Relaxed structures from a DFT study of Si on B's site in Al7BN8 (Cm)

They can include metastable forms and reference structures, such as a clean host or a free molecule. Learned potentials proposed many of the starting structures, and made any amorphous part.

A periodic cell (Al42B5N48Si, charge +1), relaxed in r2SCAN:
96
Lattice="9.7657 0 0.0055 4.8829 -9.1373 0.0027 -0.0177 0 -10.5579" pbc="T T T"
Al 5.002 -6.087 -10.54
N 12.896 -6.095 -10.533
Al 9.886 -3.05 -10.537
N 8.014 -3.042 -10.536
N 3.122 -0.001 -10.524
Al 5.003 0.001 -10.539
Al 7.365 -7.618 -9.691
Al 12.248 -7.585 -9.661
Al 7.364 -1.554 -9.663
Al 2.482 -1.522 -9.692
N 5.488 -7.638 -9.63
N 10.372 -7.585 -9.645
Al 2.485 -4.613 -9.65
N 10.371 -4.593 -9.628
N 5.489 -4.545 -9.631
Al 7.368 -4.525 -9.648
N 5.488 -1.55 -9.648
N 10.371 -1.499 -9.627
Al 4.894 -7.576 -7.874
Al 9.886 -7.595 -7.868
Al 4.947 -4.586 -7.858
Al 9.831 -4.551 -7.855
Al 9.777 -1.561 -7.871
Al 5.004 -1.542 -7.871
N 7.948 -7.667 -7.84
N 12.764 -7.492 -7.799
N 3.032 -4.715 -7.801
N 7.916 -4.425 -7.798
N 7.881 -1.648 -7.802
N 3.067 -1.472 -7.841
N 5.537 -6.101 -6.996
N 10.584 -6.077 -7.005
B 12.21 -6.09 -6.99
Al 7.374 -6.04 -6.977
Al 2.491 -3.099 -6.979
N 5.701 -3.059 -7.007
B 7.328 -3.05 -6.992
N 10.42 -3.035 -6.992
N 0.719 0.001 -7.017
Si 2.49 -0.001 -7.009
N 5.503 0.001 -6.99
Al 7.361 -0.001 -6.976
N 12.747 -6.094 -5.398
N 7.863 -3.046 -5.4
Al 4.878 -6.092 -5.274
N 8.012 -6.097 -5.255
Al 5.01 -3.052 -5.25
N 3.13 -3.041 -5.257
Al 9.761 -3.045 -5.27
N 3.014 -0.001 -5.311
Al 9.893 -6.085 -5.248
Al 0.075 0 -5.224
Al 4.93 0 -5.235
N 7.983 -0.001 -5.246
N 5.496 -7.595 -4.354
Al 12.256 -7.637 -4.351
N 5.498 -4.599 -4.357
Al 7.379 -4.597 -4.362
Al 2.497 -4.542 -4.365
N 10.381 -4.539 -4.354
Al 7.374 -1.503 -4.354
N 10.379 -1.542 -4.351
Al 7.375 -7.556 -4.315
N 10.38 -7.626 -4.342
Al 2.491 -1.582 -4.318
N 5.498 -1.511 -4.344
Al 4.956 -7.625 -2.568
Al 9.846 -7.598 -2.563
Al 4.961 -4.559 -2.578
Al 9.843 -4.577 -2.575
Al 4.963 -1.539 -2.565
Al 9.839 -1.512 -2.566
N 12.807 -7.741 -2.515
N 7.928 -7.483 -2.499
N 7.926 -4.695 -2.523
N 3.044 -4.445 -2.526
N 3.045 -1.657 -2.503
N 7.926 -1.399 -2.517
N 10.595 -9.136 -1.733
N 5.714 -6.091 -1.735
B 7.344 -6.081 -1.716
N 10.434 -6.085 -1.712
Al 12.273 -6.09 -1.7
B 2.462 -3.059 -1.718
N 5.551 -3.051 -1.713
Al 7.39 -3.049 -1.702
N 10.597 -3.045 -1.732
N 0.669 0.001 -1.714
Al 2.508 -0.001 -1.699
B 7.344 -0.001 -1.72
N 7.872 -6.076 -0.126
N 2.989 -3.064 -0.129
N 7.872 -0.001 -0.121
Al 9.773 -6.082 -0.001
Al 4.889 -3.055 -0.003
Al 0.003 0 -0.002

A periodic cell (Al42B5N48Si, charge -1), relaxed in r2SCAN:
96
Lattice="9.7657 0 0.0055 4.8829 -9.1373 0.0027 -0.0177 0 -10.5579" pbc="T T T"
Al 5.003 -6.092 -10.522
Al 9.783 -6.098 -10.542
N 12.897 -6.138 -10.505
Al 4.9 -3.04 -10.543
N 8.013 -3 -10.507
Al 9.885 -3.046 -10.519
N 3.149 -0.001 -10.514
Al 5.044 0 -10.544
Al 9.688 0 -10.473
Al 7.387 -7.617 -9.673
Al 2.505 -1.524 -9.674
Al 12.325 -7.722 -9.576
N 5.527 -7.616 -9.63
N 10.405 -7.595 -9.638
Al 2.491 -4.633 -9.633
N 10.373 -4.595 -9.62
N 5.491 -4.543 -9.622
Al 7.375 -4.505 -9.629
N 5.52 -1.542 -9.643
N 10.41 -1.522 -9.626
Al 7.441 -1.416 -9.578
Al 4.802 -7.657 -7.9
Al 9.941 -7.582 -7.856
Al 5.059 -1.556 -7.86
Al 9.683 -1.481 -7.896
N 7.983 -7.676 -7.826
N 3.018 -4.645 -7.789
Al 4.927 -4.615 -7.846
N 7.904 -4.494 -7.785
Al 9.811 -4.523 -7.843
N 3.103 -1.464 -7.827
N 12.705 -7.277 -7.687
N 7.819 -1.862 -7.691
Al 7.452 -0.001 -7.168
N 5.514 -6.15 -7.001
Al 7.355 -6.083 -6.97
N 10.553 -6.023 -6.977
B 12.201 -6.012 -6.96
Al 2.471 -3.055 -6.974
N 5.671 -3.115 -6.979
B 7.318 -3.128 -6.962
N 10.397 -2.988 -6.998
N 0.769 -0.001 -6.98
Si 2.519 -0.001 -6.999
N 5.549 0 -7.003
N 12.742 -6.04 -5.352
N 7.859 -3.098 -5.356
Al 4.87 -6.101 -5.274
Al 9.753 -3.036 -5.271
N 3.047 -0.001 -5.292
Al 4.968 0.001 -5.26
N 7.985 0 -5.319
N 7.992 -6.104 -5.233
Al 9.873 -6.068 -5.24
Al 4.991 -3.069 -5.242
N 3.11 -3.033 -5.237
Al 0.073 0.001 -5.228
N 10.382 -7.616 -4.357
Al 12.263 -7.628 -4.409
N 5.499 -1.52 -4.36
Al 7.38 -1.509 -4.412
N 5.499 -7.601 -4.339
Al 7.374 -7.569 -4.305
N 5.487 -4.609 -4.336
Al 7.368 -4.608 -4.327
Al 2.486 -4.529 -4.329
N 10.37 -4.528 -4.333
Al 2.491 -1.57 -4.308
N 10.382 -1.535 -4.338
N 12.806 -7.725 -2.583
Al 4.949 -7.635 -2.554
Al 9.847 -7.597 -2.576
Al 4.959 -4.562 -2.557
Al 9.842 -4.574 -2.555
Al 4.964 -1.54 -2.579
Al 9.834 -1.502 -2.553
N 7.925 -1.416 -2.586
N 7.927 -7.483 -2.489
N 7.925 -4.696 -2.491
N 3.043 -4.442 -2.494
N 3.044 -1.656 -2.492
N 10.569 -9.136 -1.776
B 7.349 -0.001 -1.796
N 5.713 -6.092 -1.721
B 7.355 -6.079 -1.692
N 10.44 -6.091 -1.709
Al 12.282 -6.121 -1.68
B 2.472 -3.061 -1.694
N 5.556 -3.046 -1.71
Al 7.398 -3.018 -1.683
N 10.596 -3.044 -1.718
N 0.66 0 -1.673
Al 2.499 -0.001 -1.67
N 7.841 -0.001 -0.332
N 7.893 -6.068 -0.118
N 3.01 -3.071 -0.12

A periodic cell (Al42B5N48Si, atomic moments summing to 0.4 μB), relaxed in r2SCAN:
96
Lattice="9.7657 0 0.0055 4.8829 -9.1373 0.0027 -0.0177 0 -10.5579" pbc="T T T"
Al 5.003 -6.086 -10.53
Al 9.771 -6.091 -10.547
N 12.896 -6.116 -10.515
Al 9.887 -3.05 -10.527
Al 4.889 -3.047 -10.549
N 8.014 -3.022 -10.517
N 3.138 -0.001 -10.514
Al 5.026 0.001 -10.539
Al 9.721 0 -10.503
Al 7.377 -7.617 -9.679
Al 2.495 -1.523 -9.681
N 5.51 -7.621 -9.628
N 10.393 -7.591 -9.637
Al 12.291 -7.649 -9.617
Al 2.488 -4.621 -9.638
N 10.371 -4.595 -9.62
N 5.489 -4.543 -9.622
Al 7.372 -4.517 -9.636
N 5.509 -1.546 -9.641
Al 7.407 -1.49 -9.62
N 10.393 -1.515 -9.624
Al 4.847 -7.623 -7.885
Al 9.913 -7.588 -7.858
Al 5.032 -1.55 -7.862
Al 9.729 -1.514 -7.882
N 7.967 -7.673 -7.83
N 3.024 -4.676 -7.792
Al 4.937 -4.603 -7.847
N 7.91 -4.463 -7.789
Al 9.821 -4.535 -7.844
N 3.086 -1.467 -7.832
N 12.73 -7.365 -7.73
N 7.846 -1.774 -7.734
Al 7.414 -0.001 -7.068
N 5.526 -6.131 -6.998
Al 7.365 -6.063 -6.97
N 10.567 -6.049 -6.987
B 12.206 -6.048 -6.971
Al 2.48 -3.076 -6.972
N 5.684 -3.089 -6.989
B 7.322 -3.092 -6.972
N 10.407 -3.006 -6.994
N 0.75 0.001 -6.99
Si 2.509 -0.002 -6.996
N 5.533 0 -6.996
N 12.745 -6.065 -5.369
N 7.862 -3.073 -5.373
Al 4.875 -6.099 -5.271
Al 9.758 -3.039 -5.268
N 3.036 -0.002 -5.295
N 7.985 0 -5.281
N 8.004 -6.102 -5.241
Al 9.884 -6.076 -5.241
Al 5.001 -3.062 -5.243
N 3.121 -3.037 -5.244
Al 0.075 0.001 -5.221
Al 4.954 0 -5.246
Al 12.261 -7.632 -4.376
Al 7.378 -1.506 -4.379
N 5.499 -7.599 -4.341
Al 7.376 -7.562 -4.307
N 10.383 -7.621 -4.347
N 5.492 -4.606 -4.343
Al 7.373 -4.604 -4.343
Al 2.491 -4.535 -4.345
N 10.375 -4.532 -4.34
Al 2.492 -1.577 -4.309
N 5.5 -1.516 -4.35
N 10.381 -1.538 -4.339
Al 4.953 -7.629 -2.556
Al 9.848 -7.598 -2.566
Al 4.96 -4.561 -2.564
Al 9.843 -4.576 -2.561
Al 4.964 -1.539 -2.569
Al 9.838 -1.507 -2.553
N 12.807 -7.732 -2.546
N 7.929 -7.484 -2.491
N 7.926 -4.698 -2.505
N 3.043 -4.441 -2.507
N 3.045 -1.655 -2.494
N 7.926 -1.409 -2.549
N 10.581 -9.136 -1.752
B 7.346 -0.001 -1.756
N 5.546 -9.136 -1.682
N 5.716 -6.09 -1.726
B 7.353 -6.078 -1.7
N 10.44 -6.088 -1.707
Al 12.28 -6.103 -1.688
B 2.47 -3.062 -1.703
N 5.556 -3.048 -1.709
Al 7.397 -3.036 -1.69
N 10.598 -3.045 -1.723
Al 2.504 -0.001 -1.679
N 7.855 -0.001 -0.238
N 7.885 -6.072 -0.119
N 3.003 -3.067 -0.122

A periodic cell (Al105B14N120Si, charge +1), relaxed in r2SCAN:
240
Lattice="9.7746 -9.1373 5.2844 -9.7746 -9.1373 -5.2844 4.8652 -9.1373 -10.5552" pbc="T T T"
Al -4.877 -16.708 -13.156
Al 0.062 -22.868 -13.136
N -1.821 -19.75 -13.124
N -1.821 -16.799 -13.124
Al 0.062 -13.681 -13.136
N 0.813 -21.335 -12.285
Si -2.396 -18.274 -12.289
N 0.623 -18.274 -12.268
N -4.238 -15.231 -12.277
Al -2.401 -15.172 -12.255
N 0.813 -15.214 -12.285
N 2.969 -21.325 -10.673
N 2.969 -15.223 -10.673
N -1.919 -12.183 -10.681
Al 4.868 -21.32 -10.551
N -1.876 -18.275 -10.584
Al -4.903 -15.228 -10.557
Al 4.868 -15.229 -10.551
Al -0.021 -12.181 -10.555
Al 4.863 -9.137 -10.553
N 3.121 -24.368 -10.53
Al 0.123 -21.326 -10.528
Al 0.041 -18.275 -10.516
N 3.114 -18.274 -10.528
N -1.76 -15.232 -10.534
Al 0.123 -15.224 -10.527
N 3.121 -12.18 -10.53
N 5.487 -25.912 -9.629
Al 2.481 -22.878 -9.64
N 5.484 -22.818 -9.63
N 0.614 -19.783 -9.622
Al 2.497 -19.773 -9.633
N 5.48 -19.821 -9.63
N 0.614 -16.766 -9.621
Al 2.497 -16.775 -9.634
N -4.279 -16.73 -9.636
Al -2.402 -16.689 -9.596
N 5.48 -16.728 -9.631
N -4.278 -13.735 -9.64
Al -2.397 -13.732 -9.64
N 0.6 -13.676 -9.631
Al 2.482 -13.67 -9.639
N 5.485 -13.73 -9.63
N 0.593 -10.685 -9.635
Al 2.467 -10.692 -9.649
N 5.487 -10.637 -9.629
Al 4.943 -22.848 -7.853
Al 4.948 -19.785 -7.85
Al 4.948 -16.764 -7.851
Al -4.818 -13.696 -7.862
Al 0.064 -13.718 -7.853
Al 4.943 -13.701 -7.853
Al -4.817 -10.672 -7.862
Al 4.898 -10.704 -7.871
Al 0.059 -10.65 -7.856
N 3.028 -22.971 -7.795
N 7.918 -22.701 -7.801
N 7.912 -19.919 -7.795
Al 0.074 -19.814 -7.842
Al 9.83 -19.806 -7.849
N 3.032 -19.673 -7.791
N 3.032 -16.877 -7.792
Al 0.074 -16.736 -7.841
Al 9.83 -16.744 -7.849
N -1.846 -16.624 -7.78
N 7.912 -16.631 -7.795
N -1.853 -13.833 -7.797
N 7.918 -13.849 -7.801
N 3.028 -13.578 -7.795
N -6.735 -10.788 -7.802
N 3.008 -10.786 -7.8
N -1.856 -10.534 -7.801
N 3.008 -7.488 -7.8
N 0.655 -21.325 -6.984
Al 2.496 -21.322 -6.976
N 5.7 -21.32 -7.01
B 7.329 -21.309 -6.995
N 10.42 -21.314 -6.983
N 0.816 -18.275 -7.007
B 2.447 -18.275 -6.99
N 5.534 -18.274 -6.988
Al 7.374 -18.275 -6.976
N 10.581 -18.275 -7.004
N -4.066 -15.229 -7.014
B -2.436 -15.226 -6.986
N 0.656 -15.225 -6.984
Al 2.496 -15.228 -6.976
N 5.7 -15.23 -7.01
B 7.329 -15.241 -6.995
N 10.419 -15.235 -6.984
B -7.318 -12.191 -7.009
N -4.229 -12.185 -7.001
Al -2.389 -12.183 -6.984
N 0.81 -12.184 -7.011
B 2.434 -12.185 -6.992
N 5.536 -12.181 -6.992
Al 7.373 -12.24 -6.971
N -4.069 -9.137 -7.02
B -2.438 -9.137 -7.001
N 0.641 -9.137 -6.991
Al 2.475 -9.137 -6.977
N 5.603 -9.137 -7.011
N 2.973 -18.275 -5.395
N 12.74 -18.274 -5.386
N -1.91 -15.228 -5.393
N 7.855 -15.229 -5.396
N -6.785 -12.197 -5.413
N 2.972 -12.179 -5.397
N -1.909 -9.137 -5.402
N 2.972 -6.095 -5.397
N 3.131 -21.321 -5.251
Al 5.008 -21.321 -5.252
Al 4.872 -18.274 -5.273
Al -0.01 -15.228 -5.27
N 3.131 -15.228 -5.251
Al 5.007 -15.228 -5.253
Al 9.754 -15.23 -5.27
Al -4.883 -12.191 -5.287
N -1.753 -12.187 -5.258
Al 0.122 -12.186 -5.254
Al 4.871 -12.184 -5.272
N 8.015 -12.18 -5.25
N -6.632 -9.137 -5.257
Al -4.749 -9.137 -5.264
Al -0.012 -9.137 -5.274
Al 0.122 -6.088 -5.254
Al 0.127 -18.275 -5.248
N 8.009 -18.274 -5.25
Al 9.883 -18.274 -5.25
N 3.104 -9.137 -5.247
Al 4.958 -9.137 -5.217
N 0.611 -19.824 -4.353
Al 2.492 -19.83 -4.363
N 5.493 -19.772 -4.355
Al 7.373 -19.765 -4.361
Al -2.393 -16.784 -4.36
N 5.492 -16.777 -4.355
Al 7.373 -16.784 -4.36
N 0.611 -16.725 -4.353
Al 2.493 -16.719 -4.363
N 10.368 -16.727 -4.35
Al 12.242 -16.719 -4.364
N -4.273 -13.682 -4.358
Al -2.39 -13.674 -4.363
N 0.611 -13.731 -4.353
Al 2.49 -13.738 -4.365
N 5.496 -13.677 -4.356
Al 7.377 -13.68 -4.357
Al -7.276 -10.653 -4.422
N -4.262 -10.689 -4.372
Al -2.38 -10.693 -4.375
N 5.495 -10.682 -4.352
N 0.598 -10.636 -4.351
Al 2.474 -10.632 -4.358
Al -7.277 -7.621 -4.422
N -4.262 -7.585 -4.372
Al -2.379 -7.581 -4.375
N 0.598 -7.637 -4.352
Al 2.475 -7.642 -4.358
N 0.611 -4.543 -4.353
Al 2.491 -4.537 -4.364
N 10.374 -13.735 -4.347
Al 7.372 -10.723 -4.312
Al 0.074 -16.763 -2.575
Al 9.834 -16.762 -2.571
Al 4.957 -16.738 -2.578
Al 0.075 -13.693 -2.576
Al 4.956 -13.714 -2.577
Al 9.838 -13.694 -2.569
Al -4.745 -10.677 -2.594
Al 0.067 -10.669 -2.572
Al 4.952 -10.649 -2.567
Al -4.745 -7.597 -2.594
Al 0.067 -7.605 -2.572
Al 4.952 -7.624 -2.567
Al 0.075 -4.581 -2.576
N -1.843 -16.878 -2.517
N 7.919 -16.877 -2.516
N 3.039 -16.623 -2.517
N 3.039 -13.826 -2.523
N -1.842 -13.582 -2.518
N 7.921 -13.578 -2.513
N -1.855 -10.786 -2.519
N 7.928 -10.788 -2.496
N 3.037 -10.535 -2.519
N 3.037 -7.739 -2.519
N -1.855 -7.488 -2.519
N -1.842 -4.693 -2.518
N 3.039 -4.447 -2.523
N 0.664 -18.274 -1.71
Al 2.505 -18.274 -1.708
Al -2.38 -15.231 -1.702
N 0.826 -15.228 -1.735
B 2.457 -15.22 -1.725
N 5.546 -15.226 -1.717
Al 7.386 -15.228 -1.7
N 10.584 -15.227 -1.726
B 12.209 -15.226 -1.709
B -2.421 -12.194 -1.713
N 0.659 -12.181 -1.713
Al 2.499 -12.182 -1.701
N 5.708 -12.182 -1.73
B 7.339 -12.185 -1.702
Al -2.38 -9.137 -1.7
N 0.821 -9.137 -1.733
B 2.453 -9.137 -1.715
N 5.543 -9.137 -1.709
Al 7.384 -9.137 -1.682
B -2.421 -6.08 -1.713
N 0.659 -6.093 -1.713
Al 2.499 -6.092 -1.701
Al -2.38 -3.043 -1.702
N 0.827 -3.046 -1.735
N 2.99 -15.215 -0.129
N 7.864 -12.184 -0.108
N 2.981 -9.137 -0.119
Al 0.13 -15.223 0.019
Al 4.891 -15.22 -0.003
N 8.022 -15.224 0.027
N 3.141 -12.177 0.023
Al 5.017 -12.18 0.028
Al 9.764 -12.184 0.014
Al 0.131 -9.137 0.023
Al 4.882 -9.137 0.009
N 8.024 -9.137 0.038
N 3.141 -6.098 0.023
Al 5.018 -6.095 0.028
Al 0.13 -3.051 0.019
Al 2.499 -13.663 0.909
N 5.502 -13.729 0.926
Al 7.384 -13.737 0.922
Al 2.497 -10.69 0.916
N 5.501 -10.633 0.928
Al 7.382 -10.627 0.924
Al 2.497 -7.585 0.916
N 5.5 -7.641 0.928
Al 2.5 -4.612 0.909
Al 9.848 -10.648 2.709
N 7.932 -10.534 2.767
B 7.346 -9.137 3.567

A periodic cell (Al105B14N120Si, charge -1), relaxed in r2SCAN:
240
Lattice="9.7746 -9.1373 5.2844 -9.7746 -9.1373 -5.2844 4.8652 -9.1373 -10.5552" pbc="T T T"
Al -4.973 -16.777 -13.191
Al 0.061 -22.87 -13.138
N -1.798 -19.747 -13.13
N -1.797 -16.802 -13.13
Al 0.061 -13.68 -13.138
N 0.82 -21.337 -12.291
Si -2.387 -18.275 -12.291
N 0.64 -18.275 -12.276
N -4.253 -15.259 -12.299
Al -2.42 -15.187 -12.272
N 0.82 -15.213 -12.291
N 2.969 -21.337 -10.679
N 2.969 -15.213 -10.679
N -1.901 -12.18 -10.688
N -1.85 -18.275 -10.582
Al -4.913 -15.229 -10.576
N -1.757 -15.235 -10.55
Al 0.01 -12.166 -10.55
N 3.119 -24.412 -10.51
Al 0.127 -21.331 -10.536
Al 0.057 -18.275 -10.523
N 3.117 -18.275 -10.533
Al 0.127 -15.219 -10.536
N 3.118 -12.138 -10.511
Al 4.786 -9.137 -10.486
N -4.269 -13.734 -9.652
Al -2.389 -13.73 -9.658
N 5.516 -25.892 -9.639
Al 2.488 -22.909 -9.629
N 5.488 -22.816 -9.638
N 0.623 -19.786 -9.63
Al 2.506 -19.781 -9.639
N 5.48 -19.823 -9.64
N 0.623 -16.764 -9.63
Al 2.506 -16.769 -9.639
N -4.278 -16.73 -9.646
Al -2.403 -16.691 -9.612
N 5.48 -16.728 -9.64
N 0.601 -13.68 -9.632
N 5.488 -13.733 -9.638
Al 2.488 -13.64 -9.629
N 0.618 -10.677 -9.637
N 5.516 -10.658 -9.639
Al 2.537 -10.559 -9.571
Al 4.935 -22.861 -7.858
Al 0.073 -19.806 -7.851
Al 4.957 -19.787 -7.855
Al 9.826 -19.809 -7.871
Al 4.956 -16.763 -7.855
Al 0.072 -16.744 -7.851
Al 9.827 -16.742 -7.87
Al -4.811 -13.692 -7.874
Al 0.061 -13.736 -7.852
Al 4.935 -13.689 -7.858
Al -4.805 -10.668 -7.866
Al 0.105 -10.659 -7.858
Al 4.801 -10.635 -7.907
N 3.028 -22.892 -7.792
N 7.917 -22.707 -7.807
N 7.909 -19.925 -7.81
N 3.04 -19.655 -7.795
N 3.04 -16.895 -7.795
N -1.847 -16.625 -7.798
N 7.909 -16.625 -7.81
N -1.857 -13.841 -7.811
N 7.917 -13.843 -7.807
N 3.029 -13.658 -7.792
N -6.725 -10.78 -7.799
N -1.835 -10.536 -7.803
N 2.949 -11.007 -7.692
N 2.949 -7.268 -7.691
Al 2.559 -9.137 -7.166
N 10.552 -18.275 -7.06
N 0.651 -21.305 -6.982
Al 2.494 -21.288 -6.971
N 5.705 -21.323 -7.015
B 7.333 -21.312 -7.001
N 10.42 -21.312 -6.993
N 0.82 -18.275 -7.013
B 2.462 -18.275 -7.002
N 5.547 -18.275 -6.995
Al 7.389 -18.275 -6.984
Al 2.494 -15.261 -6.971
N -4.071 -15.228 -7.028
B -2.435 -15.22 -7.003
N 0.651 -15.245 -6.982
N 5.705 -15.227 -7.015
B 7.333 -15.238 -7.001
N 10.42 -15.239 -6.993
B -7.31 -12.188 -7.004
N -4.215 -12.184 -7.008
Al -2.371 -12.182 -6.99
N 0.777 -12.231 -6.992
B 2.427 -12.248 -6.969
N 5.522 -12.154 -7.015
Al 7.355 -12.225 -6.988
N -4.052 -9.137 -7.024
B -2.413 -9.137 -7.011
N 0.682 -9.137 -7.013
N 5.642 -9.138 -6.993
N 12.695 -18.275 -5.603
N 2.988 -18.275 -5.396
N -1.912 -15.224 -5.417
N 7.874 -15.233 -5.404
N -6.765 -12.198 -5.418
N -1.885 -9.137 -5.413
Al 5.013 -21.319 -5.257
Al 0.127 -18.275 -5.252
Al 4.889 -18.275 -5.276
N 8.03 -18.275 -5.264
Al 9.927 -18.275 -5.267
Al -0.01 -15.239 -5.268
Al 5.013 -15.231 -5.258
Al 9.785 -15.248 -5.266
Al -4.869 -12.19 -5.292
N -1.756 -12.195 -5.253
N 2.968 -12.228 -5.346
Al 4.862 -12.184 -5.292
N 8.017 -12.177 -5.266
N -6.614 -9.138 -5.256
Al -4.738 -9.138 -5.27
Al 0.026 -9.137 -5.307
N 3.106 -9.137 -5.315
N 2.967 -6.047 -5.346
N 3.135 -21.304 -5.243
N 3.135 -15.245 -5.244
Al 0.12 -12.202 -5.248
Al 4.953 -9.137 -5.24
Al 0.12 -6.073 -5.248
N 0.618 -19.816 -4.351
Al 2.496 -19.819 -4.356
N 5.511 -19.772 -4.359
Al 7.4 -19.761 -4.365
Al -2.396 -16.777 -4.393
N 5.511 -16.777 -4.359
Al 7.4 -16.789 -4.365
N 0.618 -16.733 -4.351
Al 2.496 -16.731 -4.357
N 10.392 -16.736 -4.353
N -4.27 -13.686 -4.362
Al -2.387 -13.683 -4.359
N 5.506 -13.679 -4.368
Al 7.385 -13.682 -4.374
Al -7.273 -10.655 -4.424
N -4.243 -10.688 -4.378
Al -2.36 -10.689 -4.383
N 5.497 -10.682 -4.362
N 0.603 -10.64 -4.365
Al 2.484 -10.629 -4.407
Al -7.273 -7.621 -4.424
N -4.244 -7.588 -4.378
Al -2.361 -7.586 -4.383
N 0.602 -7.634 -4.364
Al 2.483 -7.645 -4.406
Al 12.312 -16.854 -4.286
Al 2.486 -13.76 -4.346
N 0.602 -13.748 -4.342
N 10.376 -13.733 -4.349
Al 7.371 -10.721 -4.328
N 0.602 -4.527 -4.342
Al 2.486 -4.515 -4.346
N -1.844 -16.855 -2.586
Al 0.069 -16.774 -2.568
Al 9.88 -16.754 -2.573
Al 4.969 -16.743 -2.582
Al 0.071 -13.706 -2.568
Al 4.964 -13.72 -2.59
Al 9.835 -13.677 -2.569
Al -4.733 -10.679 -2.601
Al 0.078 -10.673 -2.588
Al 4.946 -10.65 -2.585
Al -4.733 -7.596 -2.601
Al 0.077 -7.602 -2.588
Al 4.946 -7.624 -2.585
Al 0.07 -4.57 -2.568
N 7.939 -16.875 -2.519
N 3.049 -16.632 -2.515
N 3.046 -13.84 -2.513
N -1.844 -13.591 -2.509
N 7.918 -13.57 -2.527
N -1.843 -10.785 -2.527
N 7.928 -10.787 -2.514
N 3.033 -10.53 -2.54
N 3.033 -7.745 -2.54
N -1.844 -7.49 -2.526
N -1.845 -4.685 -2.509
N 3.046 -4.435 -2.513
N 0.653 -18.275 -1.681
Al 2.49 -18.274 -1.696
Al -2.376 -15.261 -1.687
N 0.832 -15.231 -1.732
B 2.465 -15.224 -1.72
N 5.559 -15.227 -1.724
Al 7.403 -15.229 -1.706
N 10.552 -15.181 -1.708
B 12.202 -15.164 -1.685
B -2.414 -12.21 -1.712
N 0.661 -12.183 -1.72
Al 2.501 -12.181 -1.719
N 5.703 -12.184 -1.744
B 7.339 -12.192 -1.719
Al -2.365 -9.137 -1.709
N 0.821 -9.137 -1.744
B 2.453 -9.138 -1.736
N 5.541 -9.137 -1.725
Al 7.382 -9.137 -1.704
B -2.415 -6.065 -1.712
N 0.661 -6.092 -1.72
Al 2.501 -6.093 -1.719
Al -2.376 -3.014 -1.687
N 0.831 -3.044 -1.732
N 3.009 -15.215 -0.133
N 7.863 -12.188 -0.133
N 2.979 -9.138 -0.131
Al 0.122 -15.233 0.023
Al 4.905 -15.223 -0.008
N 8.018 -15.217 0.031
Al 0.001 -12.19 -0.002
N 3.137 -12.18 0.01
Al 5.013 -12.186 0.012
Al 9.764 -12.174 0.016
Al 0.134 -9.138 0.015
Al 4.878 -9.138 -0.008
N 8.023 -9.138 0.011
Al 0.001 -6.085 -0.002
N 3.137 -6.096 0.01
Al 5.013 -6.09 0.013
Al 0.122 -3.042 0.023
Al 2.499 -13.67 0.902
N 5.504 -13.727 0.922
Al 7.387 -13.729 0.925
Al 2.497 -10.693 0.903
N 5.495 -10.638 0.901
Al 7.379 -10.636 0.891
Al 2.497 -7.583 0.903
N 5.495 -7.638 0.902
Al 2.499 -4.606 0.902
N 7.93 -10.558 2.698
Al 9.843 -10.638 2.716
B 7.342 -9.138 3.495

A periodic cell (Al42B5N48Si, charge -1), relaxed in r2SCAN:
96
Lattice="9.7657 0 0.0055 4.8829 -9.1373 0.0027 -0.0177 0 -10.5579" pbc="T T T"
Al 4.901 -9.122 -10.537
Al 9.91 -9.121 -10.531
Al 5.002 -6.062 -10.523
Al 9.779 -6.05 -10.542
N 12.896 -6.038 -10.506
Al 4.796 -3.01 -10.476
N 8.054 -3.036 -10.526
Al 9.933 -3.039 -10.547
N 3.138 -0.015 -10.498
Al 7.372 -7.61 -9.666
Al 2.537 -1.603 -9.675
N 5.596 -1.496 -9.69
Al 7.426 -1.531 -9.658
N 5.487 -7.615 -9.616
N 10.375 -7.565 -9.644
Al 12.252 -7.552 -9.647
N 10.416 -4.564 -9.616
Al 2.568 -4.474 -9.571
N 5.502 -4.536 -9.629
Al 7.369 -4.507 -9.628
N 10.406 -1.49 -9.612
N 3.505 -2.654 -8.486
Al 9.838 -7.623 -7.87
Al 4.857 -7.529 -7.854
Al 4.828 -4.481 -7.879
Al 4.983 -1.663 -7.947
N 12.725 -7.568 -7.79
N 7.929 -7.547 -7.845
Al 9.864 -4.566 -7.847
N 7.95 -4.401 -7.784
N 7.926 -1.659 -7.791
Al 9.826 -1.524 -7.844
N 2.952 -4.962 -7.703
Si 7.331 -9.118 -7.054
Al 2.532 -3.229 -7.051
N 5.509 -9.055 -6.979
B 12.176 -6.19 -6.979
N 10.538 -6.137 -6.98
N 5.497 -6.032 -7
Al 7.337 -5.987 -6.97
N 5.79 -3.068 -6.976
B 7.362 -3.061 -6.988
N 10.462 -3.03 -6.994
N 5.444 -0.072 -7.023
Al 7.331 -0.056 -6.976
N 7.897 -3.042 -5.361
N 7.878 -9.087 -5.269
Al 4.861 -6.078 -5.272
N 12.732 -6.139 -5.349
N 3.139 -3.036 -5.307
Al 5.027 -3.045 -5.262
Al 9.781 -3.033 -5.276
Al 4.923 -9.106 -5.215
N 7.981 -6.077 -5.235
Al 9.859 -6.098 -5.243
Al 4.892 -0.01 -5.249
N 7.942 -0.005 -5.228
Al 2.497 -4.553 -4.401
N 10.378 -4.543 -4.37
Al 2.489 -1.553 -4.376
N 10.371 -1.52 -4.362
N 5.476 -7.575 -4.33
N 10.357 -7.635 -4.335
Al 12.234 -7.645 -4.322
Al 7.356 -7.545 -4.299
N 5.493 -4.585 -4.341
Al 7.371 -4.58 -4.344
N 5.497 -1.51 -4.338
Al 7.369 -1.507 -4.337
Al 9.838 -7.587 -2.553
Al 9.833 -4.567 -2.588
N 3.039 -4.456 -2.588
Al 4.954 -4.536 -2.561
N 3.039 -1.629 -2.568
Al 4.955 -1.538 -2.559
Al 9.836 -1.498 -2.575
N 12.802 -7.733 -2.49
Al 4.952 -7.607 -2.548
N 7.922 -7.464 -2.474
N 7.919 -4.681 -2.511
N 7.924 -1.383 -2.502
B 2.459 -3.053 -1.793
N 10.567 -3.036 -1.78
N 5.558 -9.129 -1.705
N 10.593 -9.12 -1.734
B 12.237 -9.118 -1.701
N 5.712 -6.076 -1.721
B 7.353 -6.074 -1.693
N 10.437 -6.067 -1.711
Al 12.28 -6.055 -1.68
N 5.539 -3.037 -1.674
Al 7.38 -3.035 -1.67
Al 2.516 -0.012 -1.689
N 2.939 -3.056 -0.344
N 12.794 -9.104 -0.118
N 7.889 -6.062 -0.117
